Relaxed surfaces of LaTaN2O (Pna21)

Miller indices refer to the conventional cell with roughly a = 5.7 Å, b = 5.7 Å, c = 8.1 Å. A slab's termination, or an adsorbate's site, needn't be the most stable one. Unless it was free, the lattice is the bulk crystal's, which may come from another functional.

A (001) slab (8 La, 16 N, 8 O and 8 Ta atoms), relaxed in r2SCAN with the first 14 atoms held:
40
Lattice="5.7067 0 0 0 5.6922 0 0 0 30.3785" pbc="T T F"
N 4.472 1.232 13.779
N 4.088 4.078 13.779
Ta 5.628 2.815 13.923
Ta 2.932 5.661 13.923
O 1.629 1.659 14.361
O 1.224 4.505 14.361
La 0.001 0.128 16.017
La 2.853 2.974 16.017
N 5.322 2.787 16.112
N 3.238 5.634 16.112
N 1.619 1.614 17.877
N 1.234 4.46 17.877
Ta 2.774 0.031 18.021
Ta 0.079 2.877 18.021
N 5.292 2.682 7.901
N 3.268 5.528 7.901
La 5.567 0.259 7.986
La 2.993 3.105 7.986
N 1.717 1.713 9.653
N 1.136 4.559 9.653
Ta 2.745 0.084 9.84
Ta 0.108 2.93 9.84
O 4.586 1.026 10.15
O 3.974 3.873 10.15
N 2.495 0.046 11.948
N 0.359 2.892 11.948
La 2.846 2.725 11.991
La 0.007 5.571 11.991
O 4.58 1.036 18.317
O 3.98 3.882 18.317
N 0.23 2.827 20.126
N 2.623 5.673 20.126
La 5.704 0.009 20.272
La 2.856 2.855 20.272
Ta 2.88 0 22.001
N 4.223 1.443 21.977
Ta 5.68 2.846 22.001
N 4.337 4.289 21.977
O 1.321 1.264 22.249
O 1.533 4.11 22.249

A (100) slab (8 La, 16 N, 8 O and 8 Ta atoms), relaxed in r2SCAN:
40
Lattice="5.7067 0 0 0 8.1972 0 0 0 26.6425" pbc="T T F"
N 4.725 4.064 8.081
O 4.671 0.066 8.244
N 2.552 2.023 8.891
La 0.014 6.117 8.935
Ta 3.133 4.076 9.031
N 2.864 6.179 9.042
La 0.108 2.11 9.112
Ta 3.006 0.065 9.195
O 1.061 4.262 10.188
N 1.12 8.082 10.168
N 3.941 3.949 10.76
O 3.863 0.191 10.882
La 2.856 6.09 11.795
Ta 0.158 8.175 11.828
N 0.15 2.072 11.856
Ta 5.642 4.06 11.884
N 5.352 6.178 11.931
La 2.826 2.113 12.115
O 1.655 4.316 12.994
N 1.644 8.04 13.063
O 4.508 0.217 13.649
N 4.498 3.942 13.58
La 5.679 6.211 14.528
N 2.499 2.08 14.712
La 0.002 1.991 14.847
Ta 3.012 4.077 14.815
N 3.004 6.17 14.786
Ta 2.788 8.159 14.758
O 1.01 4.289 15.761
N 1.087 8.047 15.883
O 3.915 0.163 16.454
N 3.973 3.984 16.474
Ta 0.153 4.164 17.448
La 2.961 6.209 17.53
N 0.01 2.08 17.6
Ta 0.279 8.175 17.611
La 2.868 2.019 17.707
N 5.405 6.121 17.751
O 1.818 4.165 18.399
N 1.872 8.163 18.561

A (112) slab (16 La, 32 N, 16 O and 16 Ta atoms), relaxed in r2SCAN with the first 32 atoms held:
80
Lattice="8.0603 0 0 -0.0205 11.4962 0 0 0 27.0998" pbc="T T F"
N 0.004 10.305 11.902
Ta 1.986 10.272 12.141
Ta 1.953 4.494 12.172
La 0.1 7.44 12.163
La 4.131 7.439 12.164
Ta 6.128 10.194 12.22
La 3.961 1.564 12.293
La 7.99 1.565 12.292
N 0.017 4.177 12.289
Ta 6.095 4.415 12.251
O 4.069 5 12.283
O 4.012 10.314 12.724
N 1.81 0.502 13.508
N 5.795 2.955 13.532
N 6.327 8.702 13.532
N 1.717 6.192 13.567
N 6.384 0.122 13.895
O 2.345 3.387 13.923
N 6.291 5.812 13.954
O 1.716 9.101 13.957
N 4.044 7.48 14.776
Ta 5.993 1.668 15.045
La 0.112 4.614 15.037
La 4.14 4.614 15.036
Ta 6.026 7.447 15.014
Ta 2.075 1.59 15.125
Ta 2.108 7.368 15.094
N 4.057 1.352 15.162
O 0.049 2.174 15.156
La 3.949 10.235 15.166
La 7.981 10.235 15.166
O -0.008 7.488 15.598
N 1.886 0.155 8.096
O 2.023 8.791 8.215
O 1.936 3.375 8.421
N 6.183 5.499 8.495
N 6.14 11.275 8.488
La 3.828 10.421 8.776
La 0.19 10.276 9.118
Ta 2.121 1.598 9.25
N 4.119 1.666 9.221
La 3.965 4.369 9.389
N 4.033 7.088 9.423
Ta 6.057 7.073 9.439
Ta 6 1.34 9.485
La -0.008 4.275 9.452
O 7.969 7.712 9.49
Ta 2.144 7.458 9.55
O 8.023 1.741 9.73
N 1.749 5.688 10.526
N 5.887 3.409 10.594
N 2.323 0.004 10.729
N 5.686 9.074 10.714
N 2.202 8.51 11.142
O 5.885 0.554 11.236
N 2.282 2.876 11.183
O 6.253 6.275 11.18
N 5.844 3.404 16.305
N 2.224 5.779 16.28
N 1.853 0.033 16.404
N 5.869 9.246 16.395
O 6.302 0.621 16.854
O 5.868 6.324 16.893
N 2.248 8.733 16.87
N 2.203 2.804 17.077
La 4.245 1.77 17.85
La 0 1.867 17.841
N 0.006 4.632 17.816
Ta 1.977 10.304 17.83
Ta 6.077 4.34 17.932
Ta 2.007 4.812 17.921
La 4.04 7.284 18.134
La 8.037 7.368 18.067
Ta 6.046 10.032 18.116
O 4.101 4.73 18.254
N 0.062 10.257 18.258
O 3.972 10.75 18.321
N 6.139 2.754 18.958
N 1.949 6.391 19.003
N 5.936 8.483 19.09
